Relaxed structures from a DFT study of these cases:
- a 2-atom Al cluster on θ-TaN(0001), with a full layer of NH in the places of the next N
- a single Al adatom on θ-TaN(0001), with a full layer of NH in the places of the next N
- a 3-atom Al cluster on θ-TaN(0001), with a full layer of NH in the places of the next N
- a 4-atom Al cluster on θ-TaN(0001), with a full layer of NH in the places of the next N
- a 5-atom Al cluster on θ-TaN(0001), with a full layer of NH in the places of the next N
- a 6-atom Al cluster on θ-TaN(0001), with a full layer of NH in the places of the next N

They can include metastable forms and reference structures, such as a clean host or a free molecule. Learned potentials proposed many of the starting structures, and made any amorphous part.

A slab (Al4H12N48Ta48, net moment 0.9 μB), relaxed in PBEsol with the first 36 atoms held:
112
Lattice="10.1499 0 0 -5.0749 8.79 0 0 0 29.4" pbc="T T F"
Ta 0 0 2
Ta 5.075 0 2
Ta 2.537 1.465 2
Ta 7.612 1.465 2
Ta 0 2.93 2
Ta 5.075 2.93 2
Ta -2.538 4.395 2
Ta 2.537 4.395 2
Ta 0 5.86 2
Ta 5.075 5.86 2
Ta -2.538 7.325 2
Ta 2.537 7.325 2
N 3.383 0 3.44
N 8.458 0 3.44
N 0.846 1.465 3.44
N 5.921 1.465 3.44
N -1.692 2.93 3.44
N 3.383 2.93 3.44
N 0.846 4.395 3.44
N 5.921 4.395 3.44
N -1.692 5.86 3.44
N 3.383 5.86 3.44
N -4.229 7.325 3.44
N 0.846 7.325 3.44
Ta 0 0 4.88
Ta 5.075 0 4.88
Ta 2.537 1.465 4.88
Ta 7.612 1.465 4.88
Ta 0 2.93 4.88
Ta 5.075 2.93 4.88
Ta -2.538 4.395 4.88
Ta 2.537 4.395 4.88
Ta 0 5.86 4.88
Ta 5.075 5.86 4.88
Ta -2.538 7.325 4.88
Ta 2.537 7.325 4.88
N 8.458 0 6.313
N 0.846 1.465 6.313
N 5.92 1.465 6.312
N -1.691 2.93 6.313
N 3.383 2.93 6.312
N 0.846 4.395 6.313
N 5.92 4.395 6.312
N -1.692 5.86 6.313
N 3.382 5.861 6.313
N -4.23 7.325 6.313
N 0.845 7.325 6.313
N -1.692 8.789 6.313
Ta 5.075 2.93 7.747
Ta 0 0 7.758
Ta 5.072 0.001 7.755
Ta 2.539 1.463 7.755
Ta 7.613 1.468 7.755
Ta 0.003 2.93 7.758
Ta 2.539 4.397 7.755
Ta 7.613 4.392 7.755
Ta 0 5.86 7.758
Ta 5.072 5.859 7.755
Ta -2.539 7.322 7.758
Ta 2.536 7.328 7.758
N 8.451 0.009 9.177
N 0.857 1.467 9.177
N 5.914 1.476 9.176
N -1.685 2.93 9.174
N 3.396 2.93 9.176
N 0.857 4.393 9.177
N 5.914 4.384 9.176
N -1.699 5.851 9.177
N 3.379 5.866 9.174
N 0.842 7.335 9.177
N 5.916 7.315 9.177
N -1.696 8.784 9.174
Ta 0 0 10.625
Ta 2.523 1.45 10.613
Ta 7.632 1.46 10.612
Ta 0.006 2.93 10.627
Ta 5.075 2.93 10.585
Ta -2.518 4.4 10.612
Ta 2.523 4.41 10.613
Ta 0 5.86 10.625
Ta 5.069 5.88 10.613
Ta -2.541 7.319 10.627
Ta 2.534 7.331 10.627
Ta -0.006 8.77 10.613
N 8.453 0 11.884
N 0.848 1.469 11.884
N 0.848 4.391 11.884
N -1.697 5.86 11.884
N -4.227 7.321 11.884
N 0.848 7.329 11.884
N 3.436 0.091 12.036
N 8.353 2.93 12.036
N 3.436 5.769 12.036
N 5.909 1.485 12.096
N 3.406 2.93 12.096
N 5.909 4.375 12.096
H 6.396 0.641 12.483
H 2.432 2.929 12.483
H 6.397 5.218 12.483
H -0.967 2.93 12.664
H 3.021 6.487 12.664
H -2.054 8.163 12.664
H 8.541 0.051 12.902
H 0.849 1.367 12.902
H 0.849 4.492 12.902
H -1.609 5.808 12.902
H 0.76 7.279 12.902
H 5.834 7.371 12.902
Al 4.213 1.437 13.152
Al 6.799 2.93 13.153
Al 4.213 4.423 13.152
Al 5.075 2.93 15.154

A slab (Al4H12N48Ta48, net moment 0.9 μB), relaxed in PBEsol with the first 36 atoms held:
112
Lattice="10.1499 0 0 -5.0749 8.79 0 0 0 29.4" pbc="T T F"
Ta 0 0 2
Ta 5.075 0 2
Ta 2.537 1.465 2
Ta 7.612 1.465 2
Ta 0 2.93 2
Ta 5.075 2.93 2
Ta -2.538 4.395 2
Ta 2.537 4.395 2
Ta 0 5.86 2
Ta 5.075 5.86 2
Ta -2.538 7.325 2
Ta 2.537 7.325 2
N 3.383 0 3.44
N 8.458 0 3.44
N 0.846 1.465 3.44
N 5.921 1.465 3.44
N -1.692 2.93 3.44
N 3.383 2.93 3.44
N 0.846 4.395 3.44
N 5.921 4.395 3.44
N -1.692 5.86 3.44
N 3.383 5.86 3.44
N -4.229 7.325 3.44
N 0.846 7.325 3.44
Ta 0 0 4.88
Ta 5.075 0 4.88
Ta 2.537 1.465 4.88
Ta 7.612 1.465 4.88
Ta 0 2.93 4.88
Ta 5.075 2.93 4.88
Ta -2.538 4.395 4.88
Ta 2.537 4.395 4.88
Ta 0 5.86 4.88
Ta 5.075 5.86 4.88
Ta -2.538 7.325 4.88
Ta 2.537 7.325 4.88
N 3.383 0 6.313
N 0.846 1.465 6.312
N 5.921 1.465 6.313
N -1.692 2.93 6.312
N 3.384 2.93 6.313
N 0.846 4.395 6.312
N 5.921 4.395 6.313
N -1.692 5.861 6.313
N 3.383 5.86 6.313
N -4.23 7.325 6.313
N 0.845 7.325 6.313
N 3.382 8.789 6.313
Ta 0 2.93 7.748
Ta 5.075 0 7.758
Ta 10.147 0.001 7.755
Ta 2.538 1.468 7.755
Ta 7.614 1.463 7.755
Ta 5.078 2.93 7.759
Ta -2.536 4.397 7.755
Ta 2.538 4.392 7.755
Ta -0.003 5.859 7.755
Ta 5.075 5.86 7.758
Ta -2.539 7.328 7.759
Ta 2.536 7.322 7.759
N 3.376 0.009 9.177
N 0.839 1.476 9.177
N 5.931 1.467 9.177
N -1.679 2.93 9.177
N 3.39 2.93 9.174
N 0.839 4.384 9.177
N 5.931 4.393 9.177
N -1.695 5.866 9.174
N 3.376 5.851 9.177
N -4.233 7.335 9.177
N 0.842 7.315 9.177
N 3.38 8.784 9.174
Ta 5.075 0 10.625
Ta 2.557 1.46 10.613
Ta 7.598 1.45 10.613
Ta 0 2.93 10.586
Ta 5.081 2.93 10.626
Ta 2.557 4.4 10.613
Ta 7.598 4.41 10.613
Ta -0.006 5.88 10.613
Ta 5.075 5.86 10.625
Ta -2.541 7.33 10.626
Ta 2.534 7.32 10.626
Ta 5.069 8.77 10.613
N 5.922 1.47 11.884
N 5.922 4.39 11.884
N 3.378 5.861 11.884
N -4.226 7.329 11.884
N 0.849 7.321 11.884
N -1.697 8.789 11.884
N 8.51 0.091 12.036
N 3.279 2.93 12.036
N -1.64 5.77 12.036
N 0.835 1.484 12.096
N -1.67 2.93 12.096
N 0.835 4.376 12.096
H 1.321 0.642 12.487
H 7.508 2.927 12.487
H 1.318 5.218 12.488
H 4.106 2.93 12.666
H -2.053 6.487 12.666
H 3.021 8.164 12.666
H 3.466 0.051 12.902
H 5.923 1.367 12.902
H 5.923 4.492 12.902
H 3.466 5.809 12.902
H 5.835 7.278 12.902
H 0.76 7.372 12.902
Al 9.288 1.437 13.153
Al 1.724 2.93 13.152
Al -0.863 4.422 13.152
Al 0 2.93 15.151

A slab (Al4H12N48Ta48), relaxed in PBEsol with the first 36 atoms held:
112
Lattice="10.1499 0 0 -5.0749 8.79 0 0 0 29.4" pbc="T T F"
Ta 0 0 2
Ta 5.075 0 2
Ta 2.537 1.465 2
Ta 7.612 1.465 2
Ta 0 2.93 2
Ta 5.075 2.93 2
Ta -2.538 4.395 2
Ta 2.537 4.395 2
Ta 0 5.86 2
Ta 5.075 5.86 2
Ta -2.538 7.325 2
Ta 2.537 7.325 2
N 3.383 0 3.44
N 8.458 0 3.44
N 0.846 1.465 3.44
N 5.921 1.465 3.44
N -1.692 2.93 3.44
N 3.383 2.93 3.44
N 0.846 4.395 3.44
N 5.921 4.395 3.44
N -1.692 5.86 3.44
N 3.383 5.86 3.44
N -4.229 7.325 3.44
N 0.846 7.325 3.44
Ta 0 0 4.88
Ta 5.075 0 4.88
Ta 2.537 1.465 4.88
Ta 7.612 1.465 4.88
Ta 0 2.93 4.88
Ta 5.075 2.93 4.88
Ta -2.538 4.395 4.88
Ta 2.537 4.395 4.88
Ta 0 5.86 4.88
Ta 5.075 5.86 4.88
Ta -2.538 7.325 4.88
Ta 2.537 7.325 4.88
N 3.384 -0.001 6.31
N 8.458 0 6.312
N 0.845 1.465 6.311
N 5.921 1.464 6.311
N -1.692 2.93 6.313
N 3.383 2.93 6.307
N 0.844 4.395 6.311
N 5.921 4.396 6.311
N -1.692 5.86 6.312
N 3.384 5.861 6.31
N -4.229 7.326 6.312
N 0.846 7.325 6.312
Ta 2.537 1.464 7.749
Ta 5.076 2.93 7.749
Ta 2.537 4.395 7.749
Ta -0.001 0.001 7.758
Ta 5.074 0.001 7.759
Ta 7.612 1.464 7.759
Ta 0 2.93 7.76
Ta -2.538 4.395 7.759
Ta 0 5.859 7.758
Ta 5.074 5.859 7.759
Ta -2.538 7.325 7.758
Ta 2.537 7.324 7.758
N 3.382 0.002 9.168
N 8.458 0 9.177
N 0.846 1.466 9.169
N 5.918 1.466 9.17
N -1.69 2.93 9.182
N 3.385 2.93 9.151
N 0.847 4.394 9.169
N 5.918 4.395 9.17
N -1.692 5.86 9.177
N 3.382 5.857 9.168
N 0.845 7.327 9.18
N 5.92 7.323 9.181
Ta -0.003 0.008 10.62
Ta 2.531 1.457 10.597
Ta 7.605 1.458 10.622
Ta -0.037 2.93 10.634
Ta 5.087 2.93 10.596
Ta 2.531 4.403 10.598
Ta 7.605 4.402 10.622
Ta -0.003 5.852 10.62
Ta 5.092 5.895 10.63
Ta -2.528 7.327 10.621
Ta 2.547 7.323 10.62
Ta 0.017 8.755 10.63
N 8.458 0.001 11.875
N 3.393 2.931 11.931
N 8.42 2.93 11.879
N -1.692 5.86 11.875
N 0.864 7.293 11.875
N -4.211 7.357 11.875
N 3.422 0.078 12.005
N 0.892 1.543 12.006
N 5.832 1.464 12.003
N 0.893 4.317 12.006
N 5.831 4.396 12.004
N 3.421 5.783 12.003
H 0.575 0.854 12.71
H 6.587 1.537 12.708
H 6.589 4.32 12.705
H 0.575 5.007 12.71
H 2.974 6.403 12.703
H -2.099 8.246 12.704
H -1.621 2.93 12.895
H -1.694 5.861 12.897
H 5.885 7.266 12.892
H 0.81 7.384 12.891
H 3.381 8.789 12.896
Al 4.194 1.509 13.017
Al 1.771 2.93 13.029
Al 4.195 4.356 13.026
H 4.764 2.913 14.097
Al 3.362 2.943 15.326

A slab (Al4H12N48Ta48, net moment 3.4 μB), relaxed in r2SCAN+rVV10 with the first 36 atoms held:
112
Lattice="10.1499 0 0 -5.0749 8.79 0 0 0 29.4" pbc="T T F"
Ta 0 0 2
Ta 5.075 0 2
Ta 2.537 1.465 2
Ta 7.612 1.465 2
Ta 0 2.93 2
Ta 5.075 2.93 2
Ta -2.538 4.395 2
Ta 2.537 4.395 2
Ta 0 5.86 2
Ta 5.075 5.86 2
Ta -2.538 7.325 2
Ta 2.537 7.325 2
N 3.383 0 3.44
N 8.458 0 3.44
N 0.846 1.465 3.44
N 5.921 1.465 3.44
N -1.692 2.93 3.44
N 3.383 2.93 3.44
N 0.846 4.395 3.44
N 5.921 4.395 3.44
N -1.692 5.86 3.44
N 3.383 5.86 3.44
N -4.229 7.325 3.44
N 0.846 7.325 3.44
Ta 0 0 4.88
Ta 5.075 0 4.88
Ta 2.537 1.465 4.88
Ta 7.612 1.465 4.88
Ta 0 2.93 4.88
Ta 5.075 2.93 4.88
Ta -2.538 4.395 4.88
Ta 2.537 4.395 4.88
Ta 0 5.86 4.88
Ta 5.075 5.86 4.88
Ta -2.538 7.325 4.88
Ta 2.537 7.325 4.88
N 3.384 0.002 6.321
N 8.459 -0.001 6.322
N 0.846 1.464 6.322
N 5.921 1.465 6.321
N -1.692 2.93 6.32
N 3.382 2.928 6.321
N 0.844 4.396 6.319
N 5.92 4.393 6.32
N -1.691 5.861 6.321
N 3.381 5.861 6.319
N -4.23 7.327 6.319
N 0.847 7.326 6.323
Ta 5.078 0.002 7.77
Ta 2.537 1.463 7.768
Ta 7.613 1.464 7.769
Ta -0.001 2.931 7.764
Ta 5.074 2.928 7.769
Ta -2.538 4.395 7.768
Ta 2.534 4.394 7.763
Ta 0 5.863 7.771
Ta 5.072 5.859 7.762
Ta -2.537 7.328 7.764
Ta 2.539 7.325 7.77
Ta -5.074 8.788 7.768
N 3.391 0.004 9.201
N 8.467 0.001 9.204
N 0.844 1.461 9.203
N 5.926 1.465 9.2
N 3.371 2.921 9.197
N 8.462 2.921 9.196
N 0.838 4.399 9.193
N 5.914 4.392 9.189
N -1.689 5.871 9.195
N 3.373 5.853 9.188
N -4.227 7.322 9.189
N 0.854 7.336 9.205
Ta 7.616 1.471 10.633
Ta -0.002 2.954 10.622
Ta -2.539 4.399 10.645
Ta 2.538 4.364 10.624
Ta 5.071 5.845 10.614
Ta -2.545 7.327 10.614
Ta 0.025 8.774 10.639
Ta 0.012 0.016 10.658
Ta 2.506 1.472 10.657
Ta 5.086 2.948 10.654
Ta -0.023 5.869 10.665
Ta 2.553 7.342 10.664
N -1.686 2.926 11.914
N 5.918 4.408 11.891
N -1.716 5.876 11.907
N 3.402 2.883 12.016
N 0.877 4.456 12.02
N 3.352 5.794 11.989
N 0.89 7.287 12.024
N 5.843 7.268 12.036
N -1.659 8.784 12.044
N 0.853 1.428 12.07
N 5.846 1.475 12.063
N 3.444 8.73 12.053
H 0.142 2.011 12.549
H 8.09 0.586 12.721
H 3.989 5.508 12.733
H -3.594 6.899 12.669
H -1.671 8.034 12.737
H 6.495 1.641 12.831
H 3.01 3.414 12.798
H 0.522 3.976 12.843
H 0.652 7.87 12.827
H -1.752 3.047 12.919
H 5.947 4.393 12.904
H -1.643 5.793 12.916
Al 4.171 1.477 13.068
Al 1.765 5.918 13.119
Al 4.518 7.808 13.371
Al 1.619 0.744 13.699

A slab (Al4H12N48Ta48, net moment 0.7 μB), relaxed in RPBE with the first 36 atoms held:
112
Lattice="10.1499 0 0 -5.0749 8.79 0 0 0 29.4" pbc="T T F"
Ta 0 0 2
Ta 5.075 0 2
Ta 2.537 1.465 2
Ta 7.612 1.465 2
Ta 0 2.93 2
Ta 5.075 2.93 2
Ta -2.538 4.395 2
Ta 2.537 4.395 2
Ta 0 5.86 2
Ta 5.075 5.86 2
Ta -2.538 7.325 2
Ta 2.537 7.325 2
N 3.383 0 3.44
N 8.458 0 3.44
N 0.846 1.465 3.44
N 5.921 1.465 3.44
N -1.692 2.93 3.44
N 3.383 2.93 3.44
N 0.846 4.395 3.44
N 5.921 4.395 3.44
N -1.692 5.86 3.44
N 3.383 5.86 3.44
N -4.229 7.325 3.44
N 0.846 7.325 3.44
Ta 0 0 4.88
Ta 5.075 0 4.88
Ta 2.537 1.465 4.88
Ta 7.612 1.465 4.88
Ta 0 2.93 4.88
Ta 5.075 2.93 4.88
Ta -2.538 4.395 4.88
Ta 2.537 4.395 4.88
Ta 0 5.86 4.88
Ta 5.075 5.86 4.88
Ta -2.538 7.325 4.88
Ta 2.537 7.325 4.88
N 3.384 0.002 6.342
N 0.846 1.464 6.344
N 5.921 1.465 6.342
N -1.692 2.93 6.34
N 3.382 2.928 6.343
N 0.845 4.396 6.34
N 5.92 4.393 6.341
N -1.69 5.861 6.342
N 3.381 5.861 6.34
N -4.23 7.327 6.34
N 0.847 7.326 6.345
N 3.384 8.789 6.344
Ta 5.078 0.002 7.813
Ta 2.537 1.464 7.814
Ta 7.613 1.463 7.81
Ta 0 2.93 7.807
Ta 5.073 2.928 7.813
Ta -2.538 4.395 7.81
Ta 2.534 4.394 7.808
Ta 0.001 5.863 7.815
Ta 5.072 5.859 7.805
Ta -2.536 7.328 7.807
Ta 2.539 7.325 7.815
Ta -5.074 8.787 7.814
N 3.391 0.004 9.264
N 8.467 -0.001 9.269
N 0.845 1.458 9.27
N 5.926 1.467 9.261
N 3.369 2.922 9.263
N 8.461 2.921 9.255
N 0.838 4.397 9.256
N 5.913 4.392 9.252
N -1.687 5.871 9.257
N 3.374 5.854 9.253
N -4.226 7.322 9.252
N 0.855 7.337 9.27
Ta 7.616 1.472 10.712
Ta 5.084 2.946 10.743
Ta -0.003 2.951 10.705
Ta -2.539 4.399 10.725
Ta 2.535 4.367 10.714
Ta 5.074 5.845 10.698
Ta -2.544 7.326 10.697
Ta 0.026 8.777 10.727
Ta 0.012 0.015 10.754
Ta 2.507 1.47 10.755
Ta -0.019 5.869 10.754
Ta 2.552 7.34 10.757
N -1.689 2.927 12.015
N 5.922 4.406 11.994
N -1.716 5.872 12.01
N 3.399 2.89 12.131
N 0.867 4.448 12.119
N 3.361 5.793 12.102
N 0.885 7.289 12.135
N 5.846 7.266 12.147
N -1.653 8.777 12.141
N 0.853 1.426 12.191
N 5.855 1.478 12.167
N 3.434 8.738 12.158
H 0.143 2.039 12.649
H 8.089 0.603 12.831
H 4 5.49 12.845
H -3.586 6.916 12.791
H 3.002 3.427 12.913
H 0.628 7.879 12.935
H -1.705 8.042 12.854
H 6.495 1.64 12.95
H -1.755 3.045 13.025
H 0.523 3.997 12.97
H 5.955 4.39 13.012
H -1.646 5.79 13.024
Al 4.163 1.471 13.216
Al 1.776 5.935 13.289
Al 4.473 7.768 13.509
Al 1.564 0.753 13.896

A slab (Al4H12N48Ta48, net moment 4.9 μB), relaxed in r2SCAN+rVV10 with the first 36 atoms held:
112
Lattice="10.1499 0 0 -5.0749 8.79 0 0 0 29.4" pbc="T T F"
Ta 0 0 2
Ta 5.075 0 2
Ta 2.537 1.465 2
Ta 7.612 1.465 2
Ta 0 2.93 2
Ta 5.075 2.93 2
Ta -2.538 4.395 2
Ta 2.537 4.395 2
Ta 0 5.86 2
Ta 5.075 5.86 2
Ta -2.538 7.325 2
Ta 2.537 7.325 2
N 3.383 0 3.44
N 8.458 0 3.44
N 0.846 1.465 3.44
N 5.921 1.465 3.44
N -1.692 2.93 3.44
N 3.383 2.93 3.44
N 0.846 4.395 3.44
N 5.921 4.395 3.44
N -1.692 5.86 3.44
N 3.383 5.86 3.44
N -4.229 7.325 3.44
N 0.846 7.325 3.44
Ta 0 0 4.88
Ta 5.075 0 4.88
Ta 2.537 1.465 4.88
Ta 7.612 1.465 4.88
Ta 0 2.93 4.88
Ta 5.075 2.93 4.88
Ta -2.538 4.395 4.88
Ta 2.537 4.395 4.88
Ta 0 5.86 4.88
Ta 5.075 5.86 4.88
Ta -2.538 7.325 4.88
Ta 2.537 7.325 4.88
N 3.383 -0.001 6.319
N 8.458 0 6.319
N 0.846 1.465 6.319
N 5.92 1.465 6.318
N -1.691 2.93 6.319
N 3.383 2.93 6.318
N 0.846 4.395 6.319
N 5.92 4.395 6.318
N -1.692 5.86 6.319
N 3.383 5.861 6.319
N -4.23 7.325 6.319
N 0.845 7.325 6.319
Ta 0 0 7.769
Ta 5.072 0.001 7.767
Ta 2.539 1.463 7.767
Ta 7.613 1.467 7.767
Ta 0.002 2.93 7.77
Ta 5.075 2.93 7.758
Ta -2.537 4.393 7.767
Ta 2.539 4.397 7.767
Ta 0 5.86 7.769
Ta 5.072 5.859 7.767
Ta -2.539 7.323 7.77
Ta 2.536 7.327 7.77
N 8.451 0.008 9.194
N 0.856 1.467 9.194
N 5.914 1.476 9.194
N -1.688 2.93 9.191
N 3.396 2.93 9.194
N 0.856 4.393 9.194
N 5.914 4.384 9.194
N -1.699 5.852 9.194
N 3.381 5.864 9.191
N 0.842 7.335 9.194
N 5.917 7.315 9.194
N -1.694 8.786 9.191
Ta 0 0 10.648
Ta 2.521 1.451 10.637
Ta 7.633 1.458 10.637
Ta 0.004 2.93 10.65
Ta 5.075 2.93 10.602
Ta -2.517 4.402 10.637
Ta 2.521 4.409 10.637
Ta 0 5.86 10.648
Ta 5.071 5.881 10.637
Ta -2.54 7.321 10.65
Ta 2.535 7.329 10.65
Ta -0.004 8.769 10.637
N 0.845 1.469 11.908
N 0.845 4.391 11.908
N -1.695 5.863 11.908
N -4.225 7.324 11.908
N 0.85 7.327 11.908
N 3.38 8.787 11.908
N 3.441 0.1 12.082
N 5.907 1.487 12.143
N 3.409 2.93 12.143
N 8.342 2.93 12.082
N 5.907 4.373 12.143
N 3.441 5.76 12.082
H 6.381 0.671 12.556
H 2.466 2.93 12.558
H 6.381 5.189 12.557
H -0.992 2.93 12.707
H 3.032 6.465 12.707
H -2.043 8.184 12.707
H 8.54 0.043 12.918
H 0.842 1.372 12.918
H 0.842 4.488 12.918
H -1.609 5.817 12.918
H 0.766 7.276 12.918
H 5.841 7.374 12.918
Al 4.217 1.443 13.187
Al 6.792 2.93 13.186
Al 4.217 4.417 13.187
Al 5.077 2.93 15.174

A slab (Al4H12N48Ta48, net moment 0.9 μB), relaxed in RPBE with the first 36 atoms held:
112
Lattice="10.1499 0 0 -5.0749 8.79 0 0 0 29.4" pbc="T T F"
Ta 0 0 2
Ta 5.075 0 2
Ta 2.537 1.465 2
Ta 7.612 1.465 2
Ta 0 2.93 2
Ta 5.075 2.93 2
Ta -2.538 4.395 2
Ta 2.537 4.395 2
Ta 0 5.86 2
Ta 5.075 5.86 2
Ta -2.538 7.325 2
Ta 2.537 7.325 2
N 3.383 0 3.44
N 8.458 0 3.44
N 0.846 1.465 3.44
N 5.921 1.465 3.44
N -1.692 2.93 3.44
N 3.383 2.93 3.44
N 0.846 4.395 3.44
N 5.921 4.395 3.44
N -1.692 5.86 3.44
N 3.383 5.86 3.44
N -4.229 7.325 3.44
N 0.846 7.325 3.44
Ta 0 0 4.88
Ta 5.075 0 4.88
Ta 2.537 1.465 4.88
Ta 7.612 1.465 4.88
Ta 0 2.93 4.88
Ta 5.075 2.93 4.88
Ta -2.538 4.395 4.88
Ta 2.537 4.395 4.88
Ta 0 5.86 4.88
Ta 5.075 5.86 4.88
Ta -2.538 7.325 4.88
Ta 2.537 7.325 4.88
N 3.383 -0.001 6.34
N 8.458 0.001 6.34
N 0.846 1.465 6.34
N 5.92 1.465 6.34
N -1.691 2.93 6.34
N 3.384 2.93 6.339
N 0.846 4.395 6.34
N 5.92 4.395 6.34
N -1.692 5.859 6.34
N 3.383 5.861 6.34
N 0.845 7.325 6.34
N 5.92 7.325 6.34
Ta 0 0 7.811
Ta 5.072 0.001 7.81
Ta 2.54 1.463 7.81
Ta 7.612 1.468 7.81
Ta 0.003 2.93 7.813
Ta 5.075 2.93 7.804
Ta 2.54 4.397 7.81
Ta 7.612 4.392 7.81
Ta 0 5.86 7.811
Ta 5.072 5.859 7.81
Ta -2.539 7.322 7.813
Ta 2.536 7.328 7.813
N 8.45 0.01 9.257
N 0.858 1.467 9.257
N 5.913 1.478 9.26
N -1.687 2.93 9.255
N 3.398 2.93 9.26
N 0.858 4.393 9.257
N 5.913 4.382 9.26
N -1.7 5.85 9.257
N 3.38 5.864 9.255
N 0.841 7.337 9.257
N 5.916 7.313 9.257
N -1.695 8.785 9.255
Ta 0 0 10.73
Ta 2.524 1.449 10.727
Ta 7.632 1.462 10.727
Ta 0.008 2.93 10.732
Ta 5.075 2.93 10.7
Ta -2.518 4.398 10.727
Ta 2.524 4.411 10.727
Ta 0 5.86 10.73
Ta 5.068 5.879 10.727
Ta -2.542 7.318 10.732
Ta 2.533 7.332 10.732
Ta -0.007 8.771 10.727
N 0.844 1.468 12.014
N 0.844 4.392 12.014
N -1.694 5.863 12.014
N -4.226 7.325 12.014
N 0.849 7.325 12.014
N 3.381 8.787 12.014
N 3.436 0.091 12.194
N 8.353 2.93 12.195
N 3.436 5.769 12.195
N 5.908 1.487 12.277
N 3.408 2.93 12.277
N 5.908 4.373 12.277
H 6.392 0.65 12.649
H 2.442 2.93 12.65
H 6.392 5.21 12.65
H -0.967 2.93 12.808
H 3.021 6.488 12.808
H -2.054 8.162 12.807
H 8.545 0.041 13.029
H 0.838 1.369 13.029
H 0.837 4.49 13.029
H -1.605 5.819 13.029
H 0.767 7.27 13.029
H 5.842 7.38 13.029
Al 4.208 1.428 13.344
Al 6.809 2.93 13.344
Al 4.208 4.431 13.344
Al 5.075 2.93 15.371

A slab (Al5H12N48Ta48, net moment 0.5 μB), relaxed in PBEsol with the first 36 atoms held:
113
Lattice="10.1499 0 0 -5.0749 8.79 0 0 0 29.4" pbc="T T F"
Ta 0 0 2
Ta 5.075 0 2
Ta 2.537 1.465 2
Ta 7.612 1.465 2
Ta 0 2.93 2
Ta 5.075 2.93 2
Ta -2.538 4.395 2
Ta 2.537 4.395 2
Ta 0 5.86 2
Ta 5.075 5.86 2
Ta -2.538 7.325 2
Ta 2.537 7.325 2
N 3.383 0 3.44
N 8.458 0 3.44
N 0.846 1.465 3.44
N 5.921 1.465 3.44
N -1.692 2.93 3.44
N 3.383 2.93 3.44
N 0.846 4.395 3.44
N 5.921 4.395 3.44
N -1.692 5.86 3.44
N 3.383 5.86 3.44
N -4.229 7.325 3.44
N 0.846 7.325 3.44
Ta 0 0 4.88
Ta 5.075 0 4.88
Ta 2.537 1.465 4.88
Ta 7.612 1.465 4.88
Ta 0 2.93 4.88
Ta 5.075 2.93 4.88
Ta -2.538 4.395 4.88
Ta 2.537 4.395 4.88
Ta 0 5.86 4.88
Ta 5.075 5.86 4.88
Ta -2.538 7.325 4.88
Ta 2.537 7.325 4.88
N 3.385 -0.001 6.318
N 8.456 0 6.319
N 0.845 1.465 6.316
N 5.922 1.464 6.318
N 3.385 2.929 6.315
N 8.456 2.93 6.319
N 0.845 4.394 6.315
N 5.922 4.397 6.318
N -1.693 5.859 6.317
N 3.384 5.862 6.318
N -4.23 7.326 6.317
N 0.847 7.325 6.318
Ta 2.539 4.394 7.748
Ta 10.147 0.002 7.753
Ta 2.537 1.464 7.752
Ta 7.611 1.467 7.758
Ta -0.003 2.929 7.752
Ta 5.079 2.931 7.753
Ta -2.539 4.398 7.759
Ta 0 5.859 7.753
Ta 5.075 5.864 7.756
Ta -2.537 7.324 7.754
Ta 2.537 7.325 7.759
Ta 0.003 8.788 7.759
N 3.384 -0.001 9.178
N 8.455 0.007 9.19
N 0.836 1.465 9.175
N 5.924 1.466 9.184
N 3.395 2.922 9.172
N 8.453 2.935 9.191
N 0.842 4.385 9.173
N 5.92 4.402 9.188
N -1.691 5.856 9.181
N 3.388 5.861 9.18
N -4.233 7.338 9.182
N 0.852 7.316 9.182
Ta 10.141 0 10.602
Ta 2.54 1.473 10.607
Ta 7.618 1.49 10.623
Ta 0.011 2.931 10.62
Ta 5.079 2.925 10.603
Ta 2.535 4.375 10.591
Ta 7.599 4.412 10.638
Ta 0.012 5.853 10.602
Ta 5.056 5.866 10.629
Ta -2.538 7.332 10.612
Ta 2.541 7.289 10.642
Ta -0.026 8.787 10.628
N 3.367 0.002 11.881
N 3.398 2.93 11.876
N 0.874 4.388 11.938
N 8.439 0.019 11.957
N 5.943 1.4 12.003
N 0.77 1.463 12.025
N 5.932 4.47 12.013
N -1.606 5.837 11.994
N 3.408 5.868 12.01
N -4.17 7.286 12.004
N 0.851 7.349 11.97
N -1.652 3.025 12.075
H 3.211 4.927 12.469
H 1.611 1.214 12.595
H -1.774 6.688 12.577
H 8.019 2.326 12.694
H 5.56 3.75 12.665
H -4.326 8.049 12.69
H 9.048 0.167 12.78
H 5.518 1.838 12.832
H 0.562 6.785 12.788
H 3.45 0.034 12.901
H 3.323 2.884 12.898
H 1.122 4.798 12.861
Al 1.744 8.707 13.056
Al 0.159 2.876 13.332
Al 5.867 5.899 13.412
Al -1.906 4.592 13.463
Al 3.265 6.53 13.903
